Relaxed point defects in Sr4GeSiB4O14 (P-4)

Each is one defect in a periodic cell, named by the atoms that it adds and removes. Nearby atoms may have rearranged, and its site needn't be the most stable one. Unless it was free, the lattice is the bulk crystal's, which may come from another functional.

O in place of one Si atom (B16Ge4O57Si3Sr16, charge -2), loosely relaxed in r2SCAN:
96
Lattice="-7.3191 -7.3191 0 7.3191 -7.3191 0 0 -7.3191 10.1774" pbc="T T T"
B -4.614 -8.323 0.139
B 4.61 -6.296 0.137
B 2.723 -8.239 0.219
B -2.701 -6.417 0.201
O -3.149 -3.513 0.327
O -3.616 -7.468 0.702
O 3.669 -7.195 0.715
O -4.264 -9.727 0.887
O -5.952 -7.86 0.851
O 5.976 -6.682 0.852
O 4.221 -4.894 0.883
O 3.012 -9.407 0.996
O 1.362 -7.786 1
O -1.33 -6.845 1.009
O -3.059 -5.258 0.977
O 1.028 -11.954 1.207
O -1.102 -9.875 1.216
O 1.081 -4.755 1.19
O -0.877 -2.588 1.283
Sr -1.206 -4.842 2.446
Sr 2.507 -13.391 2.48
Sr -1.174 -12.126 2.46
Sr -6.098 -9.798 2.506
Sr 1.195 -9.759 2.494
Sr 4.796 -8.549 2.492
Sr -2.507 -8.501 2.614
Sr 2.523 -6.117 2.589
O -2.565 -13.594 3.889
O -4.744 -8.336 3.904
O 2.609 -8.341 3.898
O -2.613 -6.272 3.893
O -0.602 -16.005 4.124
O 0.607 -13.254 4.129
O 0.592 -5.935 4.123
O -4.938 -11.48 4.177
O 2.353 -11.49 4.205
O 4.949 -10.451 4.196
O -2.367 -10.446 4.213
O -0.603 -8.692 4.169
O -0.003 -3.653 4.329
O -0.014 -10.974 4.364
B 0.952 -11.918 4.909
B -0.974 -10.03 4.928
B 6.363 -10.024 4.897
B 0.95 -4.596 4.892
Ge 0.005 -14.633 5.079
Si -3.663 -10.974 5.091
Si 3.656 -10.973 5.08
Ge 0.003 -7.299 5.103
B 2.7 -15.584 5.274
B -2.708 -13.676 5.257
B 4.597 -13.678 5.26
B 2.718 -8.253 5.264
O -3.654 -14.622 5.825
O 3.658 -14.643 5.835
O 1.373 -15.241 6.044
O -1.369 -14.032 6.037
O -3.128 -12.265 5.965
O 4.169 -12.268 5.965
O -4.187 -9.685 5.979
O 3.142 -9.684 5.974
O 1.392 -7.919 6.018
O -1.402 -6.72 6.019
O -6.261 -12.039 6.244
O -1.028 -17.212 6.264
O 1.022 -12.049 6.282
O -1.073 -9.91 6.304
Sr -1.222 -12.16 7.629
Sr 6.151 -12.15 7.577
Sr 1.176 -9.808 7.578
Sr 1.231 -17.183 7.671
Sr -2.497 -15.833 7.675
Sr 2.489 -13.439 7.677
Sr -2.539 -8.511 7.745
Sr -4.834 -13.41 7.77
O -7.014 -13.761 8.599
O -4.704 -15.758 8.947
O 4.674 -13.528 8.94
O 2.569 -15.606 8.998
O -2.505 -13.684 8.996
O 2.066 -18.922 9.181
O -0.569 -16.051 9.221
O 0.581 -13.27 9.208
O -2.414 -17.713 9.298
O 2.375 -11.533 9.275
O -0.66 -8.839 9.278
O -0.144 -18.354 9.514
O 0.04 -11.016 9.466
O -2.269 -10.512 9.506
B -1.039 -17.347 10.022
B 0.985 -11.966 10
Ge -0.024 -7.34 10.012
B 1.074 -18.893 10.07
B -0.858 -10.054 10.097
Ge 0.003 -14.657 10.171
Si 3.635 -10.97 10.17

O in place of one Si atom (B16Ge4O57Si3Sr16, charge -4), relaxed in r2SCAN:
96
Lattice="-7.3191 -7.3191 0 7.3191 -7.3191 0 0 -7.3191 10.1774" pbc="T T T"
B -4.643 -8.335 0.147
B -3.123 -6.177 0.145
B 4.604 -6.165 0.134
B 2.864 -8.086 0.227
Ge 0.048 -7.336 0.17
O 3.472 -6.799 0.634
O -3.695 -7.401 0.695
O -2.912 -12.081 0.861
O -4.232 -9.68 0.88
O -5.999 -7.964 0.868
O 5.879 -6.808 0.905
O 3.491 -9.083 0.951
O 1.465 -7.908 1.004
O -3.15 -5.176 1.027
O 0.844 -12.28 1.163
O -1.001 -9.906 1.207
O -0.975 -2.651 1.205
O 1.13 -4.741 1.271
O -1.065 -6.941 1.406
Sr 1.636 -10.064 2.009
Sr 2.481 -13.502 2.526
Sr -1.192 -12.101 2.53
Sr -6.125 -9.861 2.487
Sr -1.297 -4.862 2.455
Sr -2.457 -8.542 2.583
Sr 4.9 -8.463 2.558
Sr 2.454 -6.213 2.667
O -2.572 -13.627 3.907
O -2.687 -10.615 3.862
O 2.605 -8.441 3.898
O -4.798 -8.345 3.932
O -2.622 -6.327 3.948
O -0.554 -16.011 4.167
O 0.595 -13.264 4.17
O 2.418 -11.581 4.2
O 4.935 -10.427 4.221
O -0.557 -8.713 4.2
O 0.512 -5.952 4.151
O -5.098 -11.576 4.252
O 0.148 -10.922 4.311
O -0.067 -3.674 4.373
B 1.03 -11.958 4.901
B 6.352 -10.016 4.934
B 0.902 -4.617 4.925
Si -3.726 -11.022 4.99
B -0.543 -9.921 4.978
Si 3.669 -10.994 5.1
Ge -0.018 -7.299 5.14
Ge 0.024 -14.648 5.151
B 2.704 -15.642 5.302
B -2.723 -13.672 5.27
B 4.589 -13.747 5.304
B 2.728 -8.331 5.251
O -3.658 -14.661 5.82
O 3.649 -14.685 5.878
O -3.156 -12.282 5.931
O -4.185 -9.728 5.931
O 4.172 -12.272 6.002
O 3.128 -9.708 5.987
O 1.378 -7.95 6.029
O 1.372 -15.271 6.117
O -1.372 -14.024 6.069
O -1.414 -6.749 6.078
O -0.949 -9.951 6.244
O -1.062 -17.178 6.295
O -6.35 -12.096 6.295
O 1.063 -12.064 6.274
Sr 6.113 -12.074 7.548
Sr 1.217 -9.85 7.647
Sr -2.458 -15.765 7.73
Sr -4.915 -13.513 7.663
Sr 2.525 -13.425 7.744
Sr -1.242 -12.12 7.704
Sr 1.388 -17.16 7.868
Sr -2.512 -8.601 7.851
O -0.357 -8.424 8.736
O -4.698 -15.733 8.944
O 4.777 -13.456 8.939
O 2.639 -15.442 8.985
O -2.717 -13.568 9.008
O 0.384 -20.597 9.144
O -2.412 -17.633 9.247
O -2.067 -10.466 9.212
O 2.049 -19.166 9.261
O -0.544 -15.986 9.28
O 0.568 -13.26 9.323
O 2.433 -11.549 9.335
O -0.134 -18.332 9.451
O 0.158 -10.969 9.539
B 0.785 -19.412 9.945
O 2.5 -17.908 9.851
B -0.94 -17.316 10.021
B 1.036 -11.963 10.078
B -1.065 -10.393 10.079
Ge -0.081 -7.384 10.066
Si -3.618 -18.233 10.164

O in place of one Si atom (B16Ge4O57Si3Sr16, charge +1, atomic moments summing to 0.9 μB), relaxed in r2SCAN:
96
Lattice="-7.3191 -7.3191 0 7.3191 -7.3191 0 0 -7.3191 10.1774" pbc="T T T"
O 3.733 -10.889 0.014
B 2.575 -7.848 0.015
Ge 0.014 -14.594 0.05
B -4.62 -8.34 0.179
B -2.703 -6.45 0.213
B 4.631 -6.301 0.163
O -3.627 -7.453 0.722
O 3.626 -7.27 0.701
O -4.261 -9.737 0.896
O 1.407 -7.886 0.86
O 4.196 -4.95 0.865
O 3.471 -10.005 0.97
O -5.945 -7.912 0.986
O -1.339 -6.849 1.026
O 5.905 -6.729 0.959
O -3.002 -5.244 1.012
O 0.989 -12.104 1.159
O -1.058 -9.889 1.187
O 1.075 -4.781 1.194
O -0.867 -2.541 1.262
Sr 1.233 -9.853 2.431
Sr -1.211 -12.108 2.508
Sr -1.138 -4.839 2.513
Sr 2.507 -13.446 2.568
Sr -6.052 -9.821 2.601
Sr -2.5 -8.537 2.622
Sr 4.863 -8.498 2.597
Sr 2.532 -6.095 2.659
O -2.566 -13.589 3.896
O 2.6 -8.365 3.851
O -4.715 -8.339 3.913
O -2.563 -6.288 3.885
O -0.577 -16.005 4.141
O 0.585 -13.237 4.122
O -0.584 -8.697 4.134
O -4.94 -11.489 4.239
O 2.367 -11.493 4.175
O -2.356 -10.451 4.236
O 4.971 -10.446 4.18
O 0.61 -5.927 4.157
O 0.013 -10.946 4.333
O 0.006 -3.653 4.386
B 0.947 -11.909 4.885
B -0.952 -10.016 4.916
B 6.36 -10.018 4.913
B 0.961 -4.602 4.943
Si 3.667 -10.969 5.049
Ge -0.002 -14.611 5.086
Si -3.648 -10.966 5.124
Ge 0.009 -7.321 5.083
B 4.622 -13.684 5.249
B 2.721 -8.278 5.232
B 2.724 -15.577 5.28
B -2.706 -13.675 5.268
O -3.664 -14.63 5.797
O 3.683 -14.635 5.829
O 4.181 -12.263 5.934
O 3.143 -9.678 5.935
O 1.388 -15.195 6.034
O -1.381 -14.035 6.049
O -3.134 -12.272 5.992
O -4.178 -9.669 6.002
O 1.399 -7.918 6.015
O -1.371 -6.729 6.033
O -1.06 -17.202 6.28
O -6.276 -12.052 6.308
O 1.014 -12.033 6.258
O -1.035 -9.892 6.296
Sr 6.096 -12.129 7.527
Sr 1.213 -9.837 7.525
Sr 1.153 -17.108 7.558
Sr 2.495 -13.364 7.577
Sr -1.222 -12.139 7.604
Sr -2.532 -15.843 7.663
Sr -4.818 -13.439 7.712
Sr -2.488 -8.485 7.691
O 2.547 -15.517 8.914
O -4.78 -15.721 8.989
O -2.537 -13.644 9.018
O 4.743 -13.579 8.972
O 0.513 -20.624 9.167
O 2.009 -18.785 9.181
O -0.592 -16.058 9.19
O 0.577 -13.265 9.215
O -2.444 -17.72 9.297
O 2.344 -11.545 9.291
O -2.734 -10.464 9.268
O -0.532 -8.73 9.307
O -0.196 -18.391 9.444
O 0.014 -10.976 9.479
B 0.851 -19.258 9.965
B -1.045 -17.364 9.995
B 0.997 -11.985 10.006
Ge -0.057 -14.66 10.13
Si 3.622 -10.987 10.176
B -0.532 -9.897 10.156

O in place of one Si atom (B16Ge4O57Si3Sr16, charge -1, atomic moments summing to 0.9 μB), loosely relaxed in r2SCAN:
96
Lattice="-7.3191 -7.3191 0 7.3191 -7.3191 0 0 -7.3191 10.1774" pbc="T T T"
Si -3.687 -10.934 0.011
Ge 0.008 -7.338 0.02
B -0.6 -2.678 0.043
B -4.631 -8.277 0.137
B -2.664 -6.428 0.119
B 4.589 -6.265 0.148
B 2.795 -8.284 0.253
O -3.69 -7.325 0.689
O 3.66 -7.168 0.73
O -5.995 -7.875 0.847
O -2.919 -5.09 0.816
O -4.241 -9.661 0.896
O 5.969 -6.644 0.868
O 4.208 -4.865 0.895
O 3.07 -9.401 1.039
O -1.402 -6.813 0.957
O 1.309 -7.761 1.079
O 1.005 -11.96 1.238
O -1.115 -9.854 1.222
O 1.09 -4.734 1.222
O -0.908 -2.672 1.332
Sr 2.507 -13.372 2.514
Sr -1.197 -12.1 2.488
Sr 1.214 -9.74 2.493
Sr 4.799 -8.523 2.526
Sr -1.145 -4.875 2.521
Sr -6.062 -9.788 2.563
Sr -2.523 -8.488 2.609
Sr 2.535 -6.115 2.609
O -2.557 -13.592 3.888
O -4.736 -8.315 3.916
O 2.622 -8.343 3.903
O -2.624 -6.261 3.884
O -0.576 -16.011 4.117
O 0.623 -13.247 4.133
O 0.613 -5.934 4.148
O -4.926 -11.475 4.202
O 2.369 -11.48 4.207
O 4.971 -10.452 4.2
O -2.357 -10.431 4.228
O -0.603 -8.686 4.17
O 0.018 -3.655 4.343
O 0.001 -10.965 4.379
B 0.975 -11.907 4.911
B -0.96 -10.017 4.935
B 6.378 -10.025 4.901
B 0.978 -4.589 4.915
Ge 0.028 -14.639 5.071
Si -3.645 -10.969 5.111
Si 3.674 -10.967 5.083
Ge 0.011 -7.305 5.112
B 2.71 -15.572 5.291
B -2.696 -13.676 5.255
B 4.598 -13.665 5.262
B 2.73 -8.253 5.263
O -3.644 -14.621 5.821
O 3.666 -14.632 5.845
O -1.356 -14.051 6.02
O -3.106 -12.267 5.968
O 4.18 -12.266 5.963
O -4.174 -9.675 5.99
O 3.155 -9.684 5.98
O 1.404 -7.922 6.022
O -1.398 -6.707 6.007
O 1.385 -15.236 6.058
O -1.007 -17.212 6.267
O -6.246 -12.027 6.268
O 1.06 -12.044 6.285
O -1.05 -9.897 6.317
Sr -2.484 -15.849 7.647
Sr -1.158 -12.193 7.569
Sr 6.139 -12.141 7.568
Sr 1.191 -9.802 7.569
Sr 1.229 -17.173 7.674
Sr -4.838 -13.451 7.722
Sr 2.512 -13.44 7.703
Sr -2.525 -8.501 7.736
O 0.265 -6.529 8.542
O -2.505 -13.712 8.927
O -4.707 -15.746 8.951
O 2.581 -15.632 9.037
O 4.672 -13.511 8.952
O -2.678 -10.867 9.076
O 1.985 -19.007 9.199
O -0.567 -16.04 9.231
O 0.591 -13.252 9.246
O -2.422 -17.691 9.304
O 2.358 -11.508 9.308
O -0.746 -8.872 9.399
O -0.174 -18.359 9.532
O 0.029 -11.004 9.509
B -1.061 -17.329 10.031
B 1.014 -11.983 10.031
Ge -0.055 -7.306 10.023
B 1.005 -18.915 10.107
O -3.397 -11.133 10.096

O in place of one Si atom (B16Ge4O57Si3Sr16, charge -3, atomic moments summing to 0.9 μB), loosely relaxed in r2SCAN:
96
Lattice="-7.3191 -7.3191 0 7.3191 -7.3191 0 0 -7.3191 10.1774" pbc="T T T"
Si -3.62 -11.009 -0.001
B -4.622 -8.378 0.132
B -3.06 -6.254 0.131
B 2.743 -8.338 0.225
Ge 0.024 -7.301 0.172
B 4.642 -6.353 0.152
O -3.691 -7.428 0.692
O 3.719 -7.255 0.72
O -5.973 -7.984 0.84
O 6.013 -6.744 0.845
O -4.201 -9.736 0.87
O 3.095 -9.513 0.946
O 4.246 -4.93 0.917
O 1.48 -7.846 0.976
O -2.977 -5.253 0.999
O -1.1 -9.954 1.234
O 1.15 -4.732 1.247
O 0.927 -12.005 1.341
O -0.943 -2.679 1.286
O -0.976 -7.021 1.529
Sr 1.22 -9.783 2.44
Sr 2.541 -13.376 2.533
Sr -1.21 -12.168 2.512
Sr -6.111 -9.833 2.489
Sr 4.79 -8.632 2.456
Sr -1.221 -4.898 2.492
Sr -2.505 -8.509 2.589
Sr 2.52 -6.163 2.596
O -2.568 -13.637 3.904
O 2.616 -8.391 3.894
O -4.752 -8.321 3.888
O -2.647 -6.26 3.949
O -0.635 -16.015 4.143
O 0.581 -13.258 4.13
O -4.974 -11.517 4.199
O 2.353 -11.514 4.244
O -2.397 -10.487 4.188
O 4.939 -10.472 4.24
O -0.639 -8.716 4.177
O 0.586 -5.949 4.15
O -0.008 -10.974 4.361
O -0.017 -3.652 4.354
B 0.931 -11.93 4.929
B -0.986 -10.05 4.924
B 6.327 -10.038 4.916
B 0.916 -4.622 4.906
Ge -0.043 -14.621 5.08
Si -3.687 -10.988 5.086
Si 3.645 -10.995 5.124
Ge -0.038 -7.324 5.096
B 2.702 -15.589 5.26
B -2.713 -13.693 5.273
B 4.582 -13.692 5.308
B 2.717 -8.301 5.256
O -3.652 -14.665 5.826
O 3.643 -14.654 5.863
O -4.231 -9.68 5.932
O 1.351 -15.204 6.019
O -3.167 -12.292 5.958
O 4.157 -12.264 6.044
O 3.122 -9.691 5.991
O 1.378 -7.933 5.99
O -1.405 -6.699 6.041
O -1.391 -14.013 6.071
O -1.063 -17.225 6.292
O -6.33 -12.068 6.27
O 0.99 -12.075 6.297
O -1.113 -9.952 6.282
Sr 1.158 -17.04 7.597
Sr -4.892 -13.507 7.62
Sr 6.162 -12.148 7.628
Sr 1.134 -9.821 7.572
Sr -2.503 -15.833 7.723
Sr 2.452 -13.464 7.73
Sr -1.346 -12.056 7.755
Sr -2.517 -8.561 7.817
O -4.579 -11.272 8.493
O -0.266 -8.067 8.532
O -4.686 -15.791 8.934
O 2.551 -15.621 8.992
O -2.704 -13.645 8.986
O 4.709 -13.517 8.962
O 0.763 -20.373 9.332
O -2.349 -17.779 9.282
O -0.642 -15.952 9.33
O 0.509 -13.227 9.316
O 2.421 -11.58 9.307
O -2.025 -10.267 9.298
O 0.045 -18.194 9.499
O 0.169 -10.904 9.547
O 2.439 -18.746 9.822
B -0.954 -17.301 10.049
Ge -7.247 -14.565 9.998
B 0.955 -19.147 10.145
B 1.045 -11.929 10.057
B -1.021 -10.348 10.148

O in place of one B atom (B15Ge4O57Si4Sr16, charge +1), loosely relaxed in r2SCAN:
96
Lattice="-7.3191 -7.3191 0 7.3191 -7.3191 0 0 -7.3191 10.1774" pbc="T T T"
Ge 0.007 -14.617 0.008
Si 3.648 -10.975 0.001
Ge 0.005 -7.313 0.003
B -4.602 -8.252 0.189
B 2.706 -8.279 0.182
B -2.718 -6.352 0.182
B 4.606 -6.36 0.172
O 3.662 -7.319 0.72
O -3.666 -7.298 0.75
O -4.168 -9.673 0.888
O 3.124 -9.671 0.867
O -5.933 -7.911 0.94
O 5.928 -6.719 0.941
O -3.121 -4.954 0.854
O 4.173 -4.95 0.87
O 1.379 -7.921 0.957
O -1.376 -6.718 0.951
O 1.015 -12.064 1.174
O -1.031 -9.911 1.196
O 1.031 -4.731 1.188
O -1.045 -2.568 1.198
Sr -1.227 -12.139 2.402
Sr 1.247 -9.867 2.487
Sr -6.116 -9.815 2.486
Sr -2.5 -8.491 2.524
Sr -1.211 -4.793 2.499
Sr 2.523 -13.393 2.602
Sr 4.816 -8.525 2.604
Sr 2.498 -6.121 2.567
O 2.808 -11.307 3.704
O 0.42 -13.465 3.843
O -2.598 -13.561 3.886
O -4.717 -8.348 3.897
O 2.539 -8.318 3.873
O -2.508 -6.359 3.881
O -0.537 -16.054 4.118
O 0.599 -5.958 4.111
O -4.921 -11.519 4.183
O 5.129 -10.396 4.249
O -0.611 -8.783 4.223
O -2.367 -10.391 4.282
O 0.071 -3.67 4.36
O -0.012 -11.794 4.649
Si 3.752 -10.947 4.936
B 6.433 -10.03 4.914
B 0.984 -4.619 4.905
B -1.342 -9.712 5.03
Ge -0.032 -14.677 5.073
Si -3.711 -10.997 5.14
Ge 0.034 -7.293 5.109
B -2.714 -13.69 5.248
B 4.617 -13.684 5.24
B 2.718 -8.3 5.238
B 2.711 -15.551 5.258
O 0.987 -11.418 5.369
O -3.644 -14.665 5.802
O 3.692 -14.649 5.827
O 4.156 -12.277 5.868
O 3.124 -9.723 5.886
O 1.399 -15.143 6.027
O -1.375 -14.024 6.029
O -3.145 -12.275 5.99
O -4.198 -9.685 5.991
O 1.387 -7.935 6.046
O -1.359 -6.746 6.056
O -0.943 -17.189 6.297
O -6.245 -12.09 6.27
O -1.109 -9.9 6.315
O 0.96 -12.019 6.599
Sr 1.211 -17.128 7.589
Sr 6.123 -12.116 7.552
Sr -2.486 -15.852 7.663
Sr -4.803 -13.447 7.688
Sr -1.322 -12.142 7.685
Sr 1.226 -9.73 7.699
Sr 2.576 -13.459 7.753
Sr -2.535 -8.488 7.766
O -4.703 -15.655 8.993
O 2.573 -15.66 8.983
O -2.597 -13.635 8.986
O 4.744 -13.582 8.977
O 0.585 -20.573 9.205
O -0.593 -16.014 9.232
O 0.596 -13.25 9.217
O -0.589 -8.685 9.234
O 2.361 -18.819 9.288
O -2.362 -17.769 9.29
O 2.363 -11.479 9.288
O -2.378 -10.437 9.299
O -0.005 -18.294 9.428
O -0.014 -10.972 9.444
B 0.948 -19.244 9.983
B -0.951 -17.344 9.995
B 0.944 -11.921 10.001
B -0.959 -10.018 10.014
Si -3.659 -18.283 10.171

O in place of one B atom (B15Ge4O57Si4Sr16, charge -1), loosely relaxed in r2SCAN:
96
Lattice="-7.3191 -7.3191 0 7.3191 -7.3191 0 0 -7.3191 10.1774" pbc="T T T"
Ge 0.006 -14.623 0.011
Si -3.662 -10.979 0.007
Si 3.642 -10.978 0.002
Ge 0.001 -7.318 0.019
B -4.598 -8.278 0.176
B 2.694 -8.279 0.19
B -2.718 -6.367 0.182
B 4.589 -6.353 0.175
O -3.658 -7.322 0.746
O 3.657 -7.327 0.735
O -3.124 -4.963 0.843
O -4.175 -9.689 0.897
O 3.11 -9.675 0.86
O -5.928 -7.931 0.921
O 5.919 -6.718 0.924
O 4.173 -4.958 0.888
O 1.369 -7.925 0.982
O -1.378 -6.719 0.966
O 1.04 -12.059 1.153
O -1.025 -9.927 1.198
O 1.022 -4.722 1.203
O -1.048 -2.566 1.203
Sr -1.168 -12.189 2.513
Sr -6.121 -9.79 2.53
Sr -1.227 -4.792 2.528
Sr 2.503 -13.401 2.634
Sr 1.235 -9.894 2.559
Sr -2.481 -8.524 2.589
Sr 4.822 -8.532 2.639
Sr 2.494 -6.117 2.59
O 0.409 -13.607 3.636
O 2.911 -11.271 3.609
O -2.64 -13.587 3.886
O -4.661 -8.396 3.896
O 2.56 -8.307 3.884
O -2.505 -6.362 3.888
O 0.605 -5.968 4.147
O -0.554 -16.088 4.193
O -4.92 -11.527 4.206
O -0.567 -8.764 4.206
O -2.378 -10.419 4.265
O 5.159 -10.42 4.274
O 0.086 -3.681 4.389
O -0.224 -11.14 4.587
Si 3.752 -10.948 4.912
B 0.994 -4.635 4.93
Ge 0.01 -14.597 4.97
B -1.082 -9.986 5.02
B 6.44 -10.032 4.952
Si -3.68 -10.983 5.128
Ge 0.011 -7.332 5.112
B 4.618 -13.692 5.247
B 2.729 -8.296 5.249
B 2.717 -15.577 5.259
B -2.696 -13.7 5.254
O 1.001 -11.186 5.384
O -3.635 -14.664 5.825
O 3.684 -14.647 5.829
O 4.126 -12.276 5.864
O 3.161 -9.712 5.875
O 1.393 -15.162 5.987
O -1.364 -14.021 5.986
O -3.152 -12.273 5.999
O -4.204 -9.69 6.005
O 1.398 -7.921 6.059
O -1.367 -6.717 6.06
O -0.955 -17.248 6.347
O -6.241 -12.095 6.299
O -1.121 -9.828 6.38
O 0.85 -12.057 6.493
Sr 1.195 -17.123 7.569
Sr -1.305 -12.121 7.636
Sr 6.107 -12.118 7.561
Sr 1.199 -9.799 7.607
Sr -2.471 -15.866 7.65
Sr -4.806 -13.467 7.686
Sr 2.497 -13.423 7.668
Sr -2.543 -8.48 7.742
O -4.7 -15.694 8.98
O 2.541 -15.641 8.991
O -2.584 -13.646 8.986
O 4.694 -13.569 8.976
O 0.583 -20.582 9.198
O -0.597 -16.015 9.244
O 0.587 -13.253 9.236
O -0.597 -8.688 9.237
O 2.369 -18.817 9.265
O -2.369 -17.78 9.298
O 2.357 -11.495 9.302
O -2.383 -10.433 9.306
O -0.002 -18.296 9.418
O -0.018 -10.972 9.454
B 0.952 -19.243 9.975
B -0.947 -17.356 10.006
B 0.939 -11.917 10.012
B -0.96 -10.013 10.014

O in place of one B atom (B15Ge4O57Si4Sr16, charge -3), loosely relaxed in r2SCAN:
96
Lattice="-7.3191 -7.3191 0 7.3191 -7.3191 0 0 -7.3191 10.1774" pbc="T T T"
Ge -0.008 -14.608 0.039
Si -3.664 -10.963 0.028
Ge -0.001 -7.297 0.031
B 2.702 -8.287 0.18
B -4.577 -8.249 0.195
B 4.591 -6.369 0.185
B -2.7 -6.33 0.172
O 3.647 -7.332 0.749
O 3.115 -9.677 0.835
O -3.646 -7.288 0.757
O -3.131 -4.947 0.814
O -4.179 -9.657 0.894
O -5.93 -7.936 0.923
O 5.906 -6.71 0.939
O 4.158 -4.961 0.876
O 1.368 -7.933 0.973
O -1.373 -6.678 0.973
O 1.043 -12.057 1.136
O -1.011 -9.886 1.176
O 0.993 -4.695 1.221
O -1.089 -2.577 1.2
Sr -1.252 -12.141 2.581
Sr 1.232 -9.926 2.58
Sr -6.161 -9.804 2.571
Sr -2.491 -8.557 2.635
Sr 2.454 -6.11 2.598
Sr -1.385 -4.756 2.62
Sr 2.454 -13.399 2.68
Sr 4.737 -8.603 2.71
O 0.292 -13.761 3.473
O 3.036 -11.262 3.475
O -2.847 -10.62 3.743
O -2.702 -13.662 3.856
O -4.729 -8.337 3.88
O 2.501 -8.286 3.925
O -2.496 -6.423 3.926
O 0.51 -5.958 4.132
O -0.629 -16.141 4.228
O -0.503 -8.677 4.195
O -5.152 -11.583 4.265
O -0.17 -10.977 4.328
O -0.1 -3.725 4.448
O 4.972 -10.35 4.471
Ge -0.006 -14.633 4.909
B 0.874 -4.647 4.945
Si 3.487 -11.082 5.025
Si -3.773 -11.014 4.957
B 6.285 -10.052 5.038
B -0.587 -9.932 5
B 2.702 -15.569 5.24
B -2.727 -13.697 5.223
Ge 0.012 -7.283 5.161
B 4.639 -13.694 5.294
B 2.701 -8.309 5.29
O 1.974 -12.094 5.497
O -3.623 -14.676 5.847
O 3.676 -14.674 5.838
O -1.35 -13.991 5.933
O -3.162 -12.255 5.897
O 4.348 -12.321 5.881
O -4.203 -9.717 5.918
O 3.007 -9.695 5.918
O 1.364 -15.163 5.97
O 1.394 -7.846 6.116
O -1.367 -6.79 6.142
O -6.346 -12.138 6.33
O -0.961 -9.799 6.306
O -0.966 -17.225 6.438
O 1.114 -11.853 6.662
Sr 1.207 -17.117 7.538
Sr -1.165 -12.099 7.464
Sr 2.531 -13.408 7.636
Sr 6.102 -12.133 7.587
Sr -2.479 -15.84 7.663
Sr -4.782 -13.424 7.667
Sr 1.221 -9.715 7.69
Sr -2.516 -8.516 7.675
O 2.563 -15.658 8.98
O -4.659 -15.631 8.994
O -2.538 -13.598 8.97
O 4.708 -13.607 8.987
O 0.586 -20.581 9.202
O 2.373 -18.803 9.231
O -0.589 -15.989 9.233
O -2.379 -17.767 9.302
O 0.616 -13.247 9.257
O 2.348 -11.468 9.34
O -2.377 -10.436 9.267
O -0.611 -8.675 9.257
O 0.005 -18.277 9.407
O -0.034 -10.974 9.449
B 0.938 -19.241 9.969
B -0.935 -17.328 9.998
B 0.935 -11.908 10.024
B -0.982 -10.023 10.011
Si -3.674 -10.97 10.144

O in place of one B atom (B15Ge4O57Si4Sr16, charge -2, atomic moments summing to 0.9 μB), loosely relaxed in r2SCAN:
96
Lattice="-7.3191 -7.3191 0 7.3191 -7.3191 0 0 -7.3191 10.1774" pbc="T T T"
Ge -0.006 -14.61 0.027
Si -3.661 -10.969 0.016
Ge -0.009 -7.32 0.039
B -4.59 -8.262 0.19
B 2.715 -8.306 0.189
B 4.608 -6.368 0.185
B -2.718 -6.345 0.186
O 3.649 -7.326 0.738
O -3.658 -7.303 0.759
O -3.128 -4.952 0.83
O -4.186 -9.67 0.886
O 3.13 -9.676 0.854
O -5.935 -7.938 0.918
O 5.912 -6.714 0.941
O 4.173 -4.963 0.864
O 1.376 -7.935 0.965
O -1.381 -6.698 0.976
O 1.04 -12.045 1.135
O -1.019 -9.872 1.168
O 1.003 -4.697 1.217
O -1.061 -2.569 1.196
Sr 2.455 -13.398 2.643
Sr -1.232 -12.123 2.581
Sr 1.223 -9.892 2.553
Sr -6.13 -9.79 2.56
Sr -2.495 -8.546 2.641
Sr 2.477 -6.109 2.596
Sr -1.301 -4.776 2.559
Sr 4.804 -8.532 2.66
O 0.308 -13.727 3.499
O 2.919 -11.269 3.566
O -2.798 -10.607 3.782
O -2.683 -13.642 3.867
O -4.726 -8.326 3.89
O 2.534 -8.279 3.904
O -2.539 -6.354 3.917
O 0.52 -5.956 4.118
O -0.593 -16.115 4.216
O -0.535 -8.664 4.218
O -5.118 -11.593 4.268
O -0.093 -10.956 4.336
O 5.061 -10.368 4.35
O -0.04 -3.701 4.419
Ge 0.004 -14.606 4.928
Si 3.644 -10.967 4.949
B 0.907 -4.642 4.934
Si -3.751 -11.01 4.975
B 6.353 -10.029 4.989
B -0.56 -9.927 5.005
B -2.717 -13.685 5.233
Ge -0.001 -7.259 5.166
B 2.693 -15.566 5.251
B 4.585 -13.673 5.274
B 2.708 -8.282 5.265
O 1.642 -12.173 5.594
O -3.628 -14.669 5.845
O 3.659 -14.65 5.848
O -3.16 -12.256 5.919
O 4.153 -12.277 5.888
O -4.188 -9.707 5.928
O 3.052 -9.705 5.889
O 1.364 -15.168 5.99
O -1.349 -13.981 5.954
O 1.385 -7.87 6.095
O -1.402 -6.72 6.11
O -6.355 -12.145 6.32
O -0.915 -9.837 6.322
O -0.986 -17.231 6.391
O 0.972 -12.04 6.757
Sr 1.211 -17.132 7.527
Sr -1.288 -12.115 7.569
Sr 6.071 -12.111 7.576
Sr -2.473 -15.833 7.66
Sr -4.809 -13.436 7.667
Sr 1.241 -9.747 7.671
Sr -2.485 -8.536 7.656
Sr 2.55 -13.522 7.786
O 2.579 -15.694 8.985
O -4.678 -15.648 8.987
O -2.57 -13.616 8.984
O 4.73 -13.62 8.981
O 0.579 -20.576 9.199
O 2.378 -18.805 9.237
O -0.583 -15.995 9.219
O -0.595 -8.682 9.242
O -2.381 -17.763 9.289
O 0.598 -13.257 9.272
O 2.357 -11.491 9.314
O -2.374 -10.435 9.278
O -0.002 -18.279 9.402
O -0.022 -10.976 9.443
B 0.933 -19.239 9.968
B -0.938 -17.328 9.991
B 0.929 -11.918 10.024
B -0.962 -10.014 10.007
Si 3.647 -18.291 10.155
